Relaxed structures from a DFT study of interstitial W in In4AsP3 (P-43m)

They can include metastable forms and reference structures, such as a clean host or a free molecule. Learned potentials proposed many of the starting structures, and made any amorphous part.

A periodic cell (As6In24P18W, charge +3, atomic moments summing to 2.3 μB), relaxed in r2SCAN+rVV10:
49
Lattice="-5.9341 -5.9341 5.9341 -5.9341 5.9341 5.9341 -5.9341 0 -11.8683" pbc="T T T"
In -7.507 1.498 -7.452
P -8.933 2.968 -5.962
P -8.844 -3.013 -5.928
As -11.884 -0.006 -5.882
As -5.939 0.066 -5.947
In -10.36 1.525 -4.451
In -10.579 -4.379 -4.372
In -7.466 -1.31 -4.379
P -2.976 -0.033 -2.98
P -11.848 3.015 -3.034
P -11.949 -2.9 -2.9
P -8.954 0.067 -2.91
In -13.354 1.519 -1.682
In -10.361 -1.502 -1.492
In -7.408 1.516 -1.499
In -4.367 -1.468 -1.427
In -10.449 4.391 -1.449
In -7.498 -4.39 -1.318
As -5.955 -0.017 0.009
As -0.033 0.005 -0.013
P -8.83 3.038 -0.046
P -8.949 -2.906 0.076
As -11.916 0.104 0.087
In -10.356 -4.435 1.548
In -13.364 -1.668 1.509
In -1.548 -1.487 1.481
In -10.139 1.538 1.499
In -4.438 1.501 1.514
In -7.394 4.448 1.527
In -7.411 -1.502 1.557
W -13.525 1.601 1.583
P -14.783 0.009 2.932
P -11.907 2.894 2.877
P -11.829 -2.979 2.999
P -5.948 -3.014 2.988
P -8.853 -0.004 3.008
P -2.988 -0.031 2.972
P -5.926 2.969 2.972
In -7.498 -4.429 4.438
In -10.355 -1.486 4.435
In -4.542 -1.454 4.384
In -7.397 1.516 4.44
P -8.936 -2.972 5.935
As -11.846 0.015 5.943
P -8.897 2.931 5.934
In -7.501 -1.508 7.425
In -10.361 1.52 7.452
P -8.932 -0.01 8.89
In -10.381 -1.49 10.36

A periodic cell (As6In24P18W, charge +5, atomic moments summing to 0.8 μB), relaxed in r2SCAN+rVV10:
49
Lattice="-5.9341 -5.9341 5.9341 -5.9341 5.9341 5.9341 -5.9341 0 -11.8683" pbc="T T T"
In -7.544 1.499 -7.426
As -5.926 0.075 -5.964
As -11.869 -0.03 -5.866
P -8.973 2.975 -5.945
P -8.852 -3.048 -5.812
In -10.697 -4.392 -4.386
In -7.444 -1.278 -4.371
In -10.382 1.514 -4.432
P -2.969 -0.01 -3.003
P -11.871 3.008 -3.011
P -12.007 -2.888 -2.879
P -8.955 0.079 -2.897
In -13.368 1.474 -1.697
In -10.304 -1.579 -1.573
In -7.378 1.507 -1.502
In -4.289 -1.424 -1.401
In -10.489 4.29 -1.364
In -7.436 -4.341 -1.271
As -5.943 -0.032 -0.006
As -0.075 -0.015 -0.036
P -8.77 3.045 -0.043
P -8.958 -2.893 0.085
As -11.884 0.151 0.136
In -10.364 -4.428 1.547
In -13.357 -1.695 1.469
In -1.567 -1.492 1.49
W -13.492 1.502 1.506
In -10.024 1.547 1.526
In -4.445 1.507 1.503
In -7.368 4.471 1.546
In -7.401 -1.492 1.553
P -11.96 2.826 2.807
P -14.79 0.127 2.888
P -11.835 -2.958 2.991
P -5.96 -3.023 2.977
P -8.822 -0.018 3.037
P -2.985 -0.013 2.965
P -5.923 2.964 2.971
In -4.588 -1.403 4.304
In -7.52 -4.406 4.436
In -10.351 -1.482 4.429
In -4.465 4.445 4.421
In -7.364 1.511 4.454
P -8.952 -2.964 5.934
As -11.826 0.014 5.946
P -8.88 2.919 5.93
In -7.532 -1.495 7.417
In -10.361 1.546 7.444
P -8.966 -0.006 8.89

A periodic cell (As6In24P18W, charge +5, atomic moments summing to 0.8 μB), relaxed in r2SCAN+rVV10:
49
Lattice="-5.9341 -5.9341 5.9341 -5.9341 5.9341 5.9341 -5.9341 0 -11.8683" pbc="T T T"
In -7.442 1.494 -7.522
P -8.836 3.032 -6.051
P -9.001 -2.922 -5.929
As -5.97 0.073 -5.916
In -10.327 1.525 -4.721
In -7.343 -1.629 -4.552
In -10.415 -4.448 -4.475
P -11.905 -2.983 -3.041
P -2.973 -0.023 -2.971
P -5.96 -2.934 -2.92
P -8.98 0.124 -2.897
P -11.751 2.854 -2.889
In -7.431 -4.439 -1.495
In -10.368 -1.736 -1.536
In -4.395 -1.499 -1.495
In -13.635 1.497 -1.514
W -10.369 1.486 -1.54
In -7.158 1.534 -1.523
In -10.358 4.662 -1.541
P -8.995 2.857 -0.15
As -11.816 0.082 -0.097
P -8.851 -2.975 0.005
As -5.884 -0.032 0.034
In -1.66 -1.441 1.376
In -10.283 -4.446 1.488
In -7.423 -1.505 1.512
In -4.37 1.51 1.483
In -13.457 -1.618 1.589
In -7.314 4.516 1.617
In -10.35 1.517 1.707
P -5.961 -2.995 2.946
P -11.758 -2.919 2.89
P -14.79 0.066 2.891
P -5.919 2.906 2.935
P -8.853 -0.011 2.974
P -2.976 -0.027 2.975
In -7.433 -4.445 4.424
In -10.293 -1.508 4.437
In -4.489 -1.505 4.359
In -7.435 1.53 4.412
P -8.873 -2.983 5.918
As -11.875 -0.047 5.869
As -5.975 -0.023 5.887
P -8.933 2.903 5.913
As -5.93 5.878 5.917
In -7.465 -1.495 7.411
In -10.435 1.5 7.408
P -8.956 -0.015 8.825
In -10.399 -1.5 10.287

A periodic cell (As6In24P18W, charge +3, atomic moments summing to 2.3 μB), relaxed in r2SCAN+rVV10:
49
Lattice="-5.9341 -5.9341 5.9341 -5.9341 5.9341 5.9341 -5.9341 0 -11.8683" pbc="T T T"
In -7.412 1.594 -7.41
In -10.343 -1.462 -7.244
As -5.982 -0.03 -5.979
P -8.896 -2.995 -5.904
P -8.939 2.955 -5.925
In -4.491 1.497 -4.482
In -10.358 -4.454 -4.416
In -13.378 -1.508 -4.415
In -7.454 -1.502 -4.432
In -10.352 1.493 -4.403
In -13.184 4.468 -4.396
P -11.877 -2.98 -3.014
P -8.915 -0.038 -2.959
P -2.968 0.042 -3.035
P -5.939 2.949 -2.984
P -14.8 -0.026 -2.923
P -11.837 2.945 -2.936
In -4.47 -1.47 -1.686
In -7.557 1.599 -1.595
In -7.486 -4.397 -1.54
In -16.284 -1.508 -1.494
In -10.418 -1.508 -1.518
In -13.374 1.526 -1.495
In -10.346 4.431 -1.501
P -8.959 -2.98 -0.033
As -11.903 -0.016 -0.008
As -5.933 -0.009 -0.008
P -8.926 2.956 0.03
In -13.394 -1.515 1.504
W -4.467 -1.532 1.513
In -7.635 -1.443 1.45
In -10.405 1.484 1.482
In -4.462 1.643 1.495
In -7.459 4.436 1.471
P -5.874 -2.915 2.888
P -3.024 -0.068 2.915
P -11.9 2.949 2.931
P -14.841 -0.016 2.964
P -8.953 0.043 3.004
P -5.956 3.034 2.968
In -7.544 -4.41 4.444
In -10.412 -1.507 4.406
In -7.421 1.544 4.378
As -5.925 -5.875 5.863
P -8.92 -2.907 5.922
As -11.933 -0.005 5.873
As -5.996 0.057 5.968
P -8.991 3.032 6.007
In -10.365 1.278 7.438

A periodic cell (As6In24P18W, charge +3, atomic moments summing to 2.5 μB), relaxed in r2SCAN+rVV10:
49
Lattice="-5.9341 -5.9341 5.9341 -5.9341 5.9341 5.9341 -5.9341 0 -11.8683" pbc="T T T"
In -7.444 1.493 -7.446
P -8.942 -2.974 -5.957
P -8.942 2.91 -5.961
As -5.946 -0.028 -5.934
In -10.464 -4.431 -4.516
In -10.444 1.484 -4.486
In -13.349 -1.585 -4.449
In -7.515 -1.482 -4.409
P -2.87 0.122 -3.144
P -11.973 2.939 -3.053
P -8.975 0.026 -3.015
P -5.961 2.946 -2.968
P -11.843 -2.991 -2.94
P -14.745 -0.147 -2.861
P -6.018 -2.93 -2.784
In -4.268 -1.257 -1.707
In -7.512 1.465 -1.557
In -10.333 -1.477 -1.523
In -13.364 1.512 -1.478
In -10.471 4.351 -1.543
W -5.959 -2.953 -0.051
As -0.096 -0.023 -0.089
P -8.743 -2.943 -0.042
As -5.98 -0.104 -0.033
As -11.866 -0.012 0.029
P -8.952 2.949 -0.03
In -10.384 -4.368 1.423
In -13.391 -1.58 1.444
In -7.456 4.407 1.414
In -1.625 -1.484 1.477
In -4.456 1.462 1.501
In -10.461 1.582 1.536
In -7.644 -1.289 1.668
P -5.916 -2.935 2.741
P -15.009 -0.147 2.802
P -5.998 2.954 2.91
P -2.982 0.03 2.958
P -9.071 0.104 3.069
In -13.633 1.299 4.202
In -7.426 -4.344 4.347
In -4.426 -1.482 4.366
In -7.514 1.566 4.445
In -4.49 4.349 4.435
In -10.429 -1.532 4.451
P -8.944 -2.987 5.91
As -6.013 -0.028 5.871
As -11.913 0.128 5.892
P -9.154 2.987 5.917
In -10.223 1.263 7.605

A periodic cell (As6In24P18W, charge +2, atomic moments summing to 1.7 μB), relaxed in r2SCAN+rVV10:
49
Lattice="-5.9341 -5.9341 5.9341 -5.9341 5.9341 5.9341 -5.9341 0 -11.8683" pbc="T T T"
P -8.895 0.048 -8.868
In -10.338 -1.452 -7.428
In -7.426 1.516 -7.405
In -10.418 4.339 -7.369
P -8.912 -2.947 -5.897
As -5.931 -0.002 -5.885
P -8.917 2.922 -5.897
In -10.421 -4.423 -4.455
In -13.33 -1.55 -4.41
In -7.477 -1.47 -4.352
In -10.415 1.51 -4.412
P -2.773 0.221 -3.164
P -8.94 0.047 -2.955
P -11.968 2.948 -2.986
P -11.832 -2.972 -2.914
P -6.066 -3.008 -2.79
P -14.74 -0.172 -2.783
In -4.164 -1.151 -1.758
In -10.343 -1.452 -1.489
In -7.467 1.503 -1.509
In -10.469 4.344 -1.474
In -13.366 1.509 -1.425
W -5.651 -2.741 -0.289
P -8.764 -2.901 -0.054
As -5.962 -0.052 0.025
As -0.064 -0.001 -0.029
P -8.896 2.99 0.026
As -11.841 0.018 0.078
In -10.362 -4.305 1.426
In -7.344 4.492 1.392
In -13.376 -1.543 1.498
In -1.598 -1.473 1.515
In -4.414 1.498 1.525
In -7.558 -1.346 1.64
In -10.4 1.594 1.582
P -5.826 -2.889 2.82
P -15.014 -0.161 2.879
P -5.974 2.977 2.934
P -11.862 -2.958 2.999
P -8.987 0.078 3.06
In -13.628 1.324 4.257
In -7.341 -4.285 4.394
In -10.383 -1.491 4.471
In -7.49 1.574 4.467
P -8.899 -2.959 5.935
As -5.98 0.016 5.927
As -11.801 0.216 5.869
P -9.079 2.909 6.041
In -10.164 1.308 7.681

A periodic cell (As6In24P18W, charge +2, atomic moments summing to 1.6 μB), relaxed in r2SCAN+rVV10:
49
Lattice="-5.9341 -5.9341 5.9341 -5.9341 5.9341 5.9341 -5.9341 0 -11.8683" pbc="T T T"
P -8.824 -0.035 -8.854
In -10.29 -1.54 -7.428
In -7.378 1.501 -7.373
P -8.963 2.96 -6.009
P -8.862 -3.01 -5.919
As -11.856 -0.087 -5.934
As -11.865 5.89 -5.923
As -5.84 0.048 -5.838
In -10.428 -4.376 -4.457
In -7.414 -1.505 -4.46
In -10.415 1.555 -4.493
In -13.362 4.377 -4.414
In -4.21 1.338 -4.215
P -8.876 0.083 -3.115
P -11.935 -2.965 -3.001
P -5.972 -2.989 -2.962
P -2.835 -0.213 -2.868
P -14.852 -0.056 -2.944
P -11.884 2.918 -2.933
In -10.384 -1.4 -1.782
In -4.407 -1.638 -1.485
In -13.374 1.432 -1.487
In -7.425 1.435 -1.544
In -10.416 4.424 -1.488
P -8.876 -2.718 -0.216
P -8.886 2.935 -0.084
As -5.826 0.012 -0.05
As -11.826 -0.151 0.062
In -10.397 1.585 1.447
In -7.214 -1.533 1.471
In -13.691 -1.416 1.494
In -7.415 4.303 1.461
W -10.188 -1.904 1.621
In -4.337 1.442 1.552
P -9.013 -0.112 2.84
P -12.068 -2.744 2.92
P -5.945 2.851 2.921
P -5.884 -3.009 3.002
P -14.981 0.094 3.012
In -7.409 -4.479 4.434
In -13.369 1.441 4.415
In -4.506 4.387 4.376
In -7.386 1.433 4.457
In -10.419 -1.571 4.597
P -8.883 -3.033 5.933
P -8.875 2.872 5.939
As -11.884 0.017 6.002
In -7.494 -1.518 7.429
In -10.316 1.477 7.488

A periodic cell (As6In24P18W, charge +1, atomic moments summing to 3.6 μB), relaxed in r2SCAN+rVV10:
49
Lattice="-5.9341 -5.9341 5.9341 -5.9341 5.9341 5.9341 -5.9341 0 -11.8683" pbc="T T T"
As -5.955 -0.008 -11.841
In -7.45 -1.496 -10.318
In -10.379 -1.505 -7.41
In -7.578 1.502 -7.409
P -8.881 -2.934 -5.923
As -11.871 -0.007 -5.896
As -5.959 0.019 -5.918
P -8.944 2.995 -5.888
In -10.364 -4.4 -4.498
In -7.462 -1.526 -4.351
In -10.392 1.524 -4.403
P -8.891 0.049 -2.962
P -11.896 -2.988 -2.905
P -14.841 0 -2.92
P -2.96 0.001 -2.932
P -11.892 2.965 -2.938
W -10.261 -4.313 -1.492
In -4.402 -1.491 -1.458
In -10.352 -1.374 -1.471
In -13.384 1.508 -1.482
In -7.432 1.515 -1.474
In -10.368 4.352 -1.463
P -8.853 -2.934 0.047
As -5.941 -0.003 0.02
P -8.878 2.964 0.043
As -11.887 0.034 0.059
In -13.364 -1.529 1.528
In -10.328 1.505 1.539
In -4.459 1.519 1.53
In -7.442 4.436 1.548
In -10.352 -4.399 1.599
In -7.389 -1.468 1.608
P -5.923 -2.991 3.017
P -11.868 -2.948 3.019
P -14.843 0.01 3.013
P -8.902 0.006 3.021
P -3.016 -0.013 2.975
P -11.812 2.998 2.976
P -5.947 2.968 3.004
In -13.231 1.523 4.449
In -4.451 4.439 4.447
In -7.45 -4.426 4.462
In -10.343 -1.507 4.476
In -7.441 1.514 4.475
P -8.906 -2.984 5.971
As -11.841 -0.012 5.99
P -8.893 2.976 5.975
In -7.47 -1.492 7.461
In -10.343 1.517 7.478

A periodic cell (As6In24P18W), relaxed in r2SCAN+rVV10:
49
Lattice="-5.9341 -5.9341 5.9341 -5.9341 5.9341 5.9341 -5.9341 0 -11.8683" pbc="T T T"
P -8.739 -0.246 -8.804
In -10.364 -1.598 -7.379
In -7.353 1.383 -7.408
In -10.175 4.145 -7.415
P -8.865 -3.081 -5.959
As -11.767 5.817 -6.032
As -11.909 -0.132 -5.872
As -5.863 -0.115 -5.904
P -8.841 2.75 -5.844
In -10.285 -4.57 -4.48
In -7.442 -1.593 -4.441
In -10.347 1.322 -4.368
In -13.269 -1.785 -4.226
P -11.897 2.837 -3.05
P -3.017 0.109 -2.972
P -5.972 2.955 -3.05
P -11.674 -3.151 -2.888
P -8.801 -0.07 -2.908
In -4.451 -1.461 -1.593
In -13.427 1.368 -1.613
In -10.442 4.358 -1.642
In -10.242 -1.583 -1.477
In -7.338 1.497 -1.464
P -8.985 2.937 -0.161
As -11.888 -0.1 -0.079
P -8.808 -3.013 0.025
As -5.79 0.044 0.062
In -10.431 1.543 1.375
In -7.739 4.497 1.388
In -10.375 -4.396 1.463
In -13.4 -1.565 1.46
In -7.42 -1.429 1.464
In -4.145 1.364 1.72
P -6.123 3.107 2.696
P -8.875 0.151 2.806
P -6.011 -2.891 2.977
P -14.807 -0.089 2.955
P -11.869 2.917 2.957
In -10.375 -1.388 4.106
In -13.332 1.412 4.434
In -7.334 1.488 4.384
In -7.407 -4.432 4.466
P -9.054 -2.798 5.689
P -8.873 3.012 5.757
As -11.784 -0.116 5.976
In -10.456 1.777 7.301
In -7.375 4.325 7.325
W -10.042 -1.868 7.684
P -9.11 0.15 8.638

A periodic cell (As6In24P18W, atomic moments summing to 1.5 μB), relaxed in r2SCAN+rVV10:
49
Lattice="-5.9341 -5.9341 5.9341 -5.9341 5.9341 5.9341 -5.9341 0 -11.8683" pbc="T T T"
P -8.818 -0.123 -8.858
In -7.353 1.429 -7.463
In -10.325 -1.579 -7.399
In -10.22 4.271 -7.429
P -8.831 -3.076 -5.984
As -5.896 -0.09 -5.93
P -8.858 2.802 -5.932
In -10.261 -4.568 -4.507
In -7.436 -1.591 -4.45
In -10.336 1.363 -4.43
In -13.222 -1.725 -4.267
P -11.843 2.912 -3.083
P -8.831 -0.065 -2.953
P -5.981 2.957 -3.027
P -11.657 -3.13 -2.933
P -3.025 0.076 -2.936
In -13.295 1.435 -1.618
In -10.403 4.384 -1.611
In -10.235 -1.589 -1.488
In -4.456 -1.487 -1.534
In -7.395 1.493 -1.502
As -11.87 -0.118 -0.072
P -9.014 2.891 -0.117
P -8.84 -3.05 0.028
As -5.929 -0.017 0.037
In -13.408 -1.579 1.445
In -10.427 1.464 1.439
In -7.754 4.424 1.449
In -10.396 -4.428 1.492
In -7.49 -1.485 1.506
In -4.303 1.358 1.57
P -5.951 3.134 2.678
P -5.958 -2.891 2.945
P -14.785 -0.08 2.949
P -8.891 0.082 2.921
P -11.858 2.924 2.959
In -10.383 -1.469 4.258
In -7.333 -4.436 4.398
In -13.317 1.426 4.427
In -7.295 1.541 4.354
P -9.073 -3.069 5.722
P -8.872 2.972 5.806
As -5.883 5.829 5.871
As -11.848 -0.132 6.018
As -5.958 -0.109 5.954
In -10.418 1.683 7.341
In -7.437 4.367 7.365
W -9.946 -1.704 7.532
P -9.105 0.168 8.874

A periodic cell (As6In24P18W, charge +2, atomic moments summing to 1.6 μB), relaxed in r2SCAN+rVV10:
49
Lattice="-5.9341 -5.9341 5.9341 -5.9341 5.9341 5.9341 -5.9341 0 -11.8683" pbc="T T T"
As -5.933 -0.002 -11.835
P -8.751 -0.231 -8.833
In -7.394 1.44 -7.467
In -10.33 -1.647 -7.449
In -10.395 4.338 -7.293
P -8.866 -3.076 -5.961
As -5.917 -0.062 -5.953
As -11.751 0.003 -6.016
P -8.857 2.885 -5.957
In -13.127 -1.554 -4.496
In -10.299 -4.478 -4.413
In -7.412 -1.573 -4.444
In -10.256 1.427 -4.415
P -11.802 -3.03 -2.964
P -8.815 -0.057 -2.952
P -3.084 0.063 -2.961
P -11.856 2.835 -3.038
P -5.979 2.941 -3.023
In -10.416 4.371 -1.578
In -10.282 -1.556 -1.522
In -4.46 -1.529 -1.524
In -13.31 1.422 -1.507
In -7.376 1.48 -1.472
P -8.941 2.943 -0.097
P -8.855 -3.023 -0.013
As -11.844 -0.099 -0.029
As -5.835 0.02 0.055
In -7.402 -1.528 1.448
In -10.398 1.536 1.414
In -10.409 -4.405 1.45
In -13.399 -1.536 1.478
In -7.705 4.492 1.462
In -4.207 1.299 1.678
P -8.867 0.059 2.797
P -5.956 -3.007 2.946
P -6.106 3.151 2.899
P -14.834 -0.073 2.962
P -11.869 2.904 2.968
In -10.371 -1.429 4.142
In -7.419 -4.513 4.38
In -13.366 1.427 4.417
In -7.429 1.415 4.368
P -8.861 -2.751 5.704
P -8.87 2.922 5.826
As -11.816 -0.145 5.955
In -10.379 1.568 7.354
In -7.39 4.285 7.371
W -10.167 -1.93 7.54
P -8.994 -0.132 8.742

A periodic cell (As12In48P36W, charge +4, atomic moments summing to 1.6 μB), relaxed in r2SCAN+rVV10:
97
Lattice="5.9341 11.8683 5.9341 5.9341 5.9341 -11.8683 -5.9341 11.8683 -5.9341" pbc="T T T"
In 1.248 19.347 -16.285
In 4.419 25.317 -13.373
In 1.411 16.184 -13.31
In 4.404 19.344 -13.143
P 3.004 14.838 -11.885
As 0.014 17.86 -11.906
As 5.876 23.734 -11.9
As 5.941 11.875 -11.837
As 5.95 17.781 -11.836
P 2.907 20.835 -11.824
In 4.364 10.394 -10.379
In 1.488 13.389 -10.407
In 7.427 13.444 -10.371
In -1.514 16.326 -10.428
In 4.402 16.31 -10.334
In 1.49 19.321 -10.328
In 7.423 19.334 -10.335
In 4.414 22.258 -10.325
P 0.025 14.905 -8.963
P 5.919 26.712 -8.963
P 5.86 8.983 -8.861
P 2.935 11.925 -8.897
P 8.849 11.945 -8.863
P 5.921 14.864 -8.903
P 2.956 17.823 -8.898
P 8.882 17.822 -8.908
P 5.912 20.785 -8.904
P 2.952 23.77 -8.909
In -1.497 13.386 -7.678
In 1.579 10.27 -7.545
In 4.447 13.392 -7.451
In 1.504 16.322 -7.45
In 7.413 22.245 -7.456
In 1.505 22.256 -7.455
In 4.408 25.268 -7.46
In 4.375 7.456 -7.449
In 7.417 10.405 -7.432
In 7.428 16.327 -7.443
In 4.415 19.331 -7.443
In 10.304 19.341 -7.45
P 2.995 14.886 -5.973
As 11.811 17.795 -5.979
As 0.022 17.865 -5.97
P 2.954 20.79 -5.956
As 5.919 23.766 -5.965
P 2.943 8.92 -5.9
As 5.924 11.899 -5.93
As -0.072 11.951 -5.899
P -2.887 14.762 -5.854
P 8.876 14.865 -5.938
As 5.925 17.836 -5.947
P 8.868 20.8 -5.942
In -1.505 10.166 -4.468
In 1.709 13.372 -4.453
In 4.416 22.252 -4.482
In 1.484 7.417 -4.441
In 4.452 10.373 -4.437
W -1.544 13.387 -4.403
In 7.436 13.402 -4.433
In 4.458 16.32 -4.441
In 10.308 16.323 -4.43
In -1.545 16.545 -4.434
In 7.421 19.334 -4.442
In 1.499 19.375 -4.43
P -2.919 11.963 -3.051
P -0.098 14.759 -3.062
P 3.002 5.95 -2.979
P 5.925 8.92 -2.966
P 5.928 14.854 -2.983
P 2.948 17.812 -3.023
P 8.87 17.836 -2.975
P -0.018 20.808 -2.981
P 5.881 20.792 -2.977
P 2.923 23.733 -3.027
P 0.016 8.878 -2.945
P 2.998 11.85 -2.946
In 1.392 4.532 -1.642
In -1.517 7.404 -1.526
In 4.407 7.5 -1.507
In 1.502 10.376 -1.515
In 4.457 13.396 -1.519
In 7.425 16.312 -1.531
In 4.414 19.289 -1.525
In 1.489 22.255 -1.532
In 1.604 16.402 -1.426
P 2.912 20.743 -0.052
P 2.958 8.941 -0.001
As 5.928 11.879 -0.018
P 2.953 14.807 -0.015
P 8.894 14.867 -0.03
As 5.915 17.799 -0.015
In 7.429 13.404 1.446
In 4.416 10.408 1.501
In 4.404 16.305 1.487
In 1.486 19.278 1.485
P 5.913 14.813 2.944
P 2.949 17.797 2.949

A periodic cell (As12In48P36W, charge +2, atomic moments summing to 1.7 μB), relaxed in r2SCAN+rVV10:
97
Lattice="5.9341 11.8683 5.9341 5.9341 5.9341 -11.8683 -5.9341 11.8683 -5.9341" pbc="T T T"
In 1.384 19.501 -16.21
In 1.522 16.287 -13.446
In 4.394 13.3 -13.321
In 4.363 25.171 -13.339
P 2.972 14.852 -11.89
As 0.052 17.808 -11.903
P 2.995 20.748 -11.889
As 5.946 11.821 -11.841
In 4.367 10.369 -10.362
In 1.537 13.34 -10.417
In 7.426 13.371 -10.352
In -1.49 16.304 -10.433
In 4.433 16.298 -10.363
In 1.529 19.316 -10.361
In 7.435 19.307 -10.365
In 4.458 22.233 -10.379
P 0.092 14.889 -8.988
P 8.87 11.831 -8.91
P 2.948 11.878 -8.872
P 5.93 14.833 -8.902
P 2.986 17.812 -8.899
P 8.907 17.802 -8.887
P 0.012 20.766 -8.907
P 5.934 20.762 -8.906
P 2.969 23.715 -8.92
P 8.875 23.761 -8.924
P 5.911 26.684 -8.879
P 5.843 8.955 -8.811
P -2.979 11.817 -8.72
In -1.39 13.565 -7.531
In 7.425 22.228 -7.454
In 4.377 7.4 -7.408
In 1.474 10.347 -7.448
In 7.447 10.371 -7.389
In 4.434 13.381 -7.429
In 1.56 16.309 -7.429
In 7.433 16.294 -7.443
In 4.434 19.326 -7.429
In 1.512 22.227 -7.443
In 4.403 25.214 -7.437
As -0.017 17.76 -5.959
P 2.954 8.916 -5.924
P -2.969 9.166 -5.933
As -5.826 11.829 -5.946
W -2.967 11.816 -5.936
As -0.111 11.832 -5.917
As 5.933 11.878 -5.915
P -2.968 14.817 -5.934
P 2.96 14.816 -5.911
P 8.907 14.847 -5.933
As 5.915 17.782 -5.935
P 8.898 20.748 -5.945
P 2.969 20.783 -5.915
As 5.901 23.709 -5.915
In 1.562 7.368 -4.457
In 1.543 19.235 -4.485
In 4.434 10.361 -4.417
In 1.475 13.374 -4.417
In 7.45 13.386 -4.415
In -1.49 16.284 -4.4
In 4.421 16.295 -4.397
In 10.384 16.275 -4.416
In 7.437 19.277 -4.446
In 4.414 22.218 -4.366
In -1.263 10.175 -4.207
P -2.957 11.822 -3.155
P -0.143 20.602 -3.108
P 3.009 5.892 -2.972
P 2.965 11.868 -2.971
P 0.014 14.845 -2.951
P 5.932 14.825 -2.958
P 8.9 17.776 -2.977
P 5.955 20.752 -2.981
P 2.983 17.829 -2.929
P 0.143 8.736 -2.82
In 1.262 22.047 -1.729
In -1.524 13.357 -1.581
In 1.494 4.417 -1.54
In 4.444 7.437 -1.525
In 1.556 10.387 -1.456
In 4.437 13.371 -1.493
In 1.523 16.308 -1.49
In 7.414 16.292 -1.498
In 4.398 19.417 -1.486
P 2.971 8.865 0
As -0.024 11.872 -0.023
As 5.97 11.869 0.025
P 2.967 14.825 0.002
P 8.886 14.813 0.012
As 0.045 17.838 0.015
As 5.894 17.836 -0.014
In 4.383 10.388 1.459
In 4.406 16.312 1.493
In 1.532 19.417 1.49
In 7.462 13.365 1.578
P 5.919 14.849 2.951
In 4.459 13.38 4.422

A periodic cell (As12In48P36W), relaxed in r2SCAN+rVV10:
97
Lattice="5.9341 11.8683 5.9341 5.9341 5.9341 -11.8683 -5.9341 11.8683 -5.9341" pbc="T T T"
P 0.045 14.849 -14.885
In 1.551 16.357 -13.473
In 4.433 13.322 -13.312
P 3.015 14.95 -11.962
As 5.882 6.015 -11.885
As -0.007 11.92 -11.91
P 2.982 20.771 -11.892
As 0.095 17.741 -11.799
As 5.868 11.768 -11.748
In 1.38 13.69 -10.521
In 7.408 13.385 -10.382
In 4.443 16.353 -10.369
In 4.385 22.296 -10.44
In -1.581 16.35 -10.348
In 1.566 19.323 -10.328
W 1.846 10.094 -10.05
In 4.535 10.118 -10.125
P 2.746 12.116 -9.151
P 5.858 20.808 -9.02
P 2.931 23.801 -8.97
P -3.069 12.018 -8.913
P -0.064 14.947 -8.886
P 5.921 14.866 -8.913
P 8.872 17.881 -8.909
P 0.012 20.778 -8.909
P 3.112 5.775 -8.783
P 6.134 8.753 -8.799
P 3.043 17.851 -8.85
In 7.325 22.412 -7.752
In -1.416 13.32 -7.466
In 4.359 13.36 -7.539
In 1.523 16.348 -7.452
In 1.468 22.303 -7.506
In 4.404 25.298 -7.495
In 4.534 7.365 -7.365
In 1.78 10.122 -7.362
In 7.503 10.393 -7.434
In 7.402 16.37 -7.447
In 4.516 19.376 -7.385
In 10.265 19.43 -7.407
P 8.676 21.052 -6.157
P -2.933 9.006 -6.052
As 0.015 6.013 -6.014
As 0.148 11.767 -6.029
As 5.891 11.873 -6.009
P -2.906 14.813 -5.985
P 2.984 14.861 -5.975
P 8.884 14.866 -5.997
P 2.888 20.81 -6.038
P 2.942 2.977 -5.92
As -0.001 17.834 -5.941
P 3.104 8.756 -5.763
As 6.064 17.935 -5.832
In 4.153 22.417 -4.571
In -1.422 10.355 -4.479
In -4.323 13.339 -4.491
In 1.511 13.384 -4.488
In 7.396 13.421 -4.508
In -1.508 16.304 -4.459
In 10.398 16.252 -4.484
In 4.451 16.366 -4.499
In 1.493 19.368 -4.456
In 1.479 7.404 -4.355
In 4.468 10.396 -4.391
In 7.709 19.267 -4.181
P 5.74 21.058 -3.212
P -2.949 6.085 -3.095
P -0.091 3.077 -2.963
P -2.871 11.876 -3.035
P 2.957 11.891 -2.99
P 0.03 14.865 -3.015
P 5.903 14.863 -3.018
P 2.994 17.878 -3.024
P -0.015 20.831 -3.002
P 2.932 5.942 -2.901
P -0.017 8.875 -2.936
In 1.523 16.363 -1.572
In -1.512 19.347 -1.562
In 4.493 19.427 -1.629
In 1.461 22.322 -1.551
In 1.482 4.426 -1.454
In 4.423 7.479 -1.499
In 1.506 10.369 -1.535
In -1.471 13.412 -1.545
In 4.403 13.414 -1.545
In 7.411 16.249 -1.502
As 0.006 17.856 -0.055
P 2.949 8.929 0.003
As 0.019 11.898 -0.034
As 5.907 11.923 -0.023
P 2.962 14.899 -0.05
In 4.409 16.391 1.429
In 1.544 19.418 1.371
In 4.393 10.427 1.495
In 1.506 13.434 1.453
In 7.329 13.485 1.516
P 2.973 5.956 2.928
